Relaxed structures: I41/amd TiO2(101) on Pmc21 ScAlN2(100) [wurtzite (11-20)]

3 cells of TiO2(101) on 2 of ScAlN2(100), with [1-3-1] along [01-1]; the film is strained by +4.2% and −3.6% in the plane and +0.2% along its normal. The learned potential PET-MAD placed the film on the substrate, for up to three pairs of terminations. DFT then relaxed up to 6 Å on each side of the interface, with the rest of the substrate held and the rest of the film rigid, and the same atoms of each slab alone.

The strained slab of I41/amd TiO2(101) alone (72 O and 36 Ti atoms), relaxed in r2SCAN+rVV10:
108
Lattice="4.9339 5.9155 0 -4.9339 5.9155 0 0 0 33.6" pbc="T T F"
O 1.264 4.323 6.862
O -3.67 6.295 6.862
O 1.264 8.265 6.862
O -0.758 2.352 7.554
O -0.757 6.296 7.554
O -0.758 10.239 7.553
Ti -0.336 4.317 7.705
Ti 4.597 6.289 7.705
Ti -0.336 8.261 7.705
O -2.236 4.337 8.261
Ti 2.422 4.263 8.314
Ti -2.512 6.235 8.314
O 2.698 6.309 8.261
Ti 2.422 8.208 8.314
O -2.236 8.281 8.261
O 0.548 4.308 9.239
O -4.385 6.28 9.238
O 0.549 8.253 9.238
O 2.812 4.348 10.321
O -2.122 6.32 10.321
O 2.812 8.293 10.321
Ti 1.035 4.398 11.115
Ti -3.898 6.37 11.114
Ti 1.035 8.342 11.114
O 0.719 2.362 11.217
O 0.719 6.306 11.216
O 0.719 10.25 11.217
O -0.76 4.347 11.859
O 4.174 6.319 11.859
O -0.76 8.291 11.859
Ti -1.036 2.365 11.961
Ti -1.036 6.309 11.961
Ti -1.036 10.252 11.961
O 2.037 4.323 12.686
O -2.897 6.295 12.686
O 2.037 8.267 12.686
O -0.722 2.382 13.859
O -0.722 6.325 13.859
O -0.722 10.269 13.859
Ti 2.352 4.339 14.577
Ti -2.582 6.311 14.577
Ti 2.352 8.283 14.577
O -2.87 4.338 14.715
O 2.064 6.31 14.715
O -2.87 8.282 14.715
O 0.6 4.338 15.358
O -4.333 6.31 15.358
O 0.601 8.282 15.358
Ti 0.312 2.365 15.486
Ti 0.312 6.309 15.486
Ti 0.312 10.252 15.486
O -1.549 2.351 16.211
O 3.385 4.323 16.211
O -1.549 6.295 16.211
O 0.625 2.382 17.384
O 0.625 6.325 17.384
O 0.626 10.269 17.384
Ti -1.234 2.367 18.102
Ti -1.234 6.311 18.102
Ti -1.234 10.254 18.102
O -1.522 4.338 18.24
O 3.412 6.31 18.24
O -1.522 8.282 18.24
O 1.948 4.338 18.883
O -2.985 6.31 18.883
O 1.948 8.282 18.883
Ti 1.66 2.365 19.011
Ti -3.274 4.337 19.011
Ti 1.66 6.309 19.011
O -0.201 2.351 19.736
O -0.201 6.295 19.736
O -0.201 10.238 19.736
O 1.973 2.382 20.909
O -2.96 4.354 20.909
O 1.973 6.325 20.909
Ti 0.114 2.367 21.627
Ti 0.114 6.311 21.627
Ti 0.114 10.254 21.627
O -0.174 0.394 21.765
O -0.174 4.338 21.765
O -0.174 8.282 21.765
O -1.645 2.37 22.368
O 3.289 4.342 22.368
O -1.645 6.314 22.368
Ti -1.962 4.328 22.48
Ti 2.972 6.3 22.48
Ti -1.962 8.272 22.48
O 1.193 2.365 23.272
O 1.193 6.309 23.272
O 1.193 10.253 23.272
O -1.486 4.342 24.359
O 3.448 6.314 24.359
O -1.486 8.285 24.359
Ti 1.581 2.37 25.286
Ti -3.353 4.342 25.286
O 1.301 4.341 25.338
O -3.633 6.313 25.338
Ti 1.581 6.314 25.286
O 1.301 8.284 25.338
Ti -0.591 4.337 25.882
Ti 4.343 6.309 25.882
Ti -0.591 8.28 25.882
O -0.181 2.371 26.046
O -0.181 6.314 26.046
O -0.181 10.258 26.046
O -2.202 4.343 26.731
O 2.732 6.314 26.731
O -2.202 8.286 26.731

The interface (24 Al, 48 N, 72 O, 24 Sc and 36 Ti atoms), relaxed in r2SCAN+rVV10:
204
Lattice="4.9339 5.9155 0 -4.9339 5.9155 0 0 0 53.76" pbc="T T F"
Sc -0.033 4.91 7.138
Sc -2.5 6.927 7.137
Sc 2.434 6.927 7.137
Sc -0.033 10.825 7.138
N -0.392 0.983 7.272
N -2.856 4.938 7.272
N 2.078 4.938 7.272
N -0.392 6.899 7.272
Al 0.052 1.985 8.816
N -0.512 3.794 8.774
Al -2.413 3.933 8.816
Al 2.521 3.933 8.816
Al 0.052 7.901 8.816
N -2.982 8.04 8.774
N 1.951 8.04 8.774
N -0.512 9.71 8.774
N -0.313 1.086 10.503
N -2.78 4.832 10.503
N 2.154 4.832 10.503
Sc -0.01 4.878 10.479
Sc -2.48 6.955 10.477
N -0.313 7.002 10.503
Sc 2.454 6.955 10.477
Sc -0.01 10.793 10.479
Al 0.092 2.013 12.141
N -0.497 3.784 12.141
Al -2.375 3.903 12.141
Al 2.559 3.903 12.141
Al 0.092 7.928 12.141
N -2.964 8.047 12.141
N 1.97 8.047 12.141
N -0.497 9.7 12.141
N -0.308 1.085 13.802
N -2.775 4.83 13.802
N 2.159 4.83 13.802
Sc -0.003 4.878 13.802
Sc -2.47 6.953 13.802
N -0.308 7.001 13.802
Sc 2.464 6.953 13.802
Sc -0.003 10.793 13.802
Al 0.092 2.013 15.463
N -0.497 3.784 15.463
Al -2.375 3.903 15.463
Al 2.559 3.903 15.463
Al 0.092 7.928 15.463
N -2.964 8.047 15.463
N 1.97 8.047 15.463
N -0.497 9.7 15.463
N -0.308 1.085 17.123
N -2.775 4.83 17.123
N 2.159 4.83 17.123
Sc -0.003 4.878 17.123
Sc -2.47 6.953 17.123
N -0.308 7.001 17.123
Sc 2.464 6.953 17.123
Sc -0.003 10.793 17.123
Al 0.092 2.013 18.784
N -0.497 3.784 18.784
Al -2.375 3.903 18.784
Al 2.559 3.903 18.784
Al 0.092 7.928 18.784
N -2.964 8.047 18.784
N 1.97 8.047 18.784
N -0.497 9.7 18.784
N -0.308 1.085 20.445
N -2.775 4.83 20.445
N 2.159 4.83 20.445
Sc -0.003 4.878 20.445
Sc -2.47 6.953 20.445
N -0.308 7.001 20.445
Sc 2.464 6.953 20.445
Sc -0.003 10.793 20.445
N -2.962 8.085 22.034
Al 0.1 2.03 22.098
N -0.483 3.795 22.11
Al -2.354 3.851 22.09
Al 2.525 3.946 22.116
Al 0.104 7.933 22.054
N 1.995 7.995 22.171
N -0.505 9.725 22.164
Sc -2.457 6.882 23.608
N -0.363 6.967 23.615
N 1.979 4.942 23.715
Sc 0.112 10.92 23.734
N -0.174 1.127 23.769
N -2.663 4.745 23.769
Sc -0.153 4.841 23.841
Sc 2.268 7.02 24.005
Al -0.525 8.306 24.998
N -2.517 8.128 25.151
Al 2.481 4.064 25.278
Al 0.452 1.91 25.395
Al -2.425 3.788 25.435
N 1.281 8.251 25.452
N -0.629 10.24 25.466
N -0.496 3.545 25.569
O -2.884 4.93 26.724
O 2.486 6.701 26.817
O 0.095 0.995 26.934
O 1.889 4.061 26.925
Ti 0.175 10.829 27.137
Ti 0.852 7.353 27.334
O -0.285 5.804 27.418
Ti 0.102 3.985 27.457
O -0.174 8.937 27.658
O -1.311 3.108 28.189
O -2.229 7.463 28.221
Ti 3.498 7.123 28.3
O 3.728 5.186 28.402
Ti -2.11 5.753 28.412
Ti -1.967 9.316 28.477
O 1.541 7.327 29.022
O -3.74 5.275 29.108
O 1.157 3.535 29.16
O -1.465 5.43 30.182
O 3.564 7.191 30.273
O -1.507 9.21 30.279
Ti 1.576 3.304 31.009
Ti -3.321 5.227 30.962
Ti 1.677 7.244 30.965
O 1.346 5.342 31.135
O -3.608 7.316 31.11
O 1.364 9.253 31.092
O -0.097 7.301 31.716
O -0.178 3.369 31.757
O -0.114 11.202 31.761
Ti -0.413 1.386 31.871
Ti -0.413 5.329 31.871
Ti -0.413 9.273 31.871
O 2.66 3.344 32.596
O -2.274 5.315 32.596
O 2.66 7.287 32.596
O -0.1 1.402 33.769
O -0.1 5.346 33.769
O -0.1 9.29 33.769
Ti -1.959 5.331 34.487
Ti 2.975 7.303 34.487
Ti -1.959 9.275 34.487
O -2.247 3.359 34.625
O 2.687 5.33 34.625
O -2.247 7.302 34.625
O 1.223 3.359 35.267
O -3.71 5.331 35.267
O 1.223 7.302 35.267
Ti 0.935 1.386 35.396
Ti 0.935 5.329 35.396
Ti 0.935 9.273 35.396
O -0.926 1.372 36.121
O -0.926 5.315 36.121
O -0.926 9.259 36.121
O 1.248 5.346 37.294
O -3.685 7.318 37.294
O 1.248 9.29 37.294
Ti -0.611 1.388 38.012
Ti -0.611 5.331 38.012
Ti -0.611 9.275 38.012
O -0.899 3.359 38.15
O 4.035 5.33 38.15
O -0.899 7.302 38.15
O 2.571 3.359 38.792
O -2.362 5.331 38.792
O 2.571 7.302 38.792
Ti -2.651 3.358 38.921
Ti 2.283 5.329 38.921
Ti -2.651 7.301 38.921
O 0.422 1.372 39.646
O 0.422 5.315 39.646
O 0.422 9.259 39.646
O -2.337 3.374 40.819
O 2.596 5.346 40.819
O -2.337 7.318 40.819
Ti 0.737 1.388 41.537
Ti 0.737 5.331 41.537
Ti 0.737 9.275 41.537
O 0.449 3.359 41.675
O 0.449 7.302 41.675
O 0.449 11.246 41.675
O -1.022 1.391 42.278
O -1.022 5.334 42.278
O -1.022 9.278 42.278
Ti -1.339 3.349 42.389
Ti 3.595 5.321 42.389
Ti -1.339 7.292 42.389
O 1.816 5.33 43.182
O -3.118 7.301 43.182
O 1.816 9.273 43.182
O -0.863 3.362 44.268
O 4.071 5.334 44.268
O -0.863 7.306 44.268
Ti -2.73 3.363 45.196
O 1.924 3.361 45.247
O -3.01 5.333 45.247
Ti 2.204 5.335 45.196
Ti -2.73 7.307 45.196
O 1.924 7.305 45.247
Ti 0.032 3.357 45.792
Ti 0.032 7.301 45.792
Ti 0.032 11.245 45.792
O 0.442 1.391 45.956
O 0.442 5.335 45.956
O 0.442 9.279 45.956
O -1.579 3.363 46.641
O 3.355 5.335 46.641
O -1.579 7.307 46.641
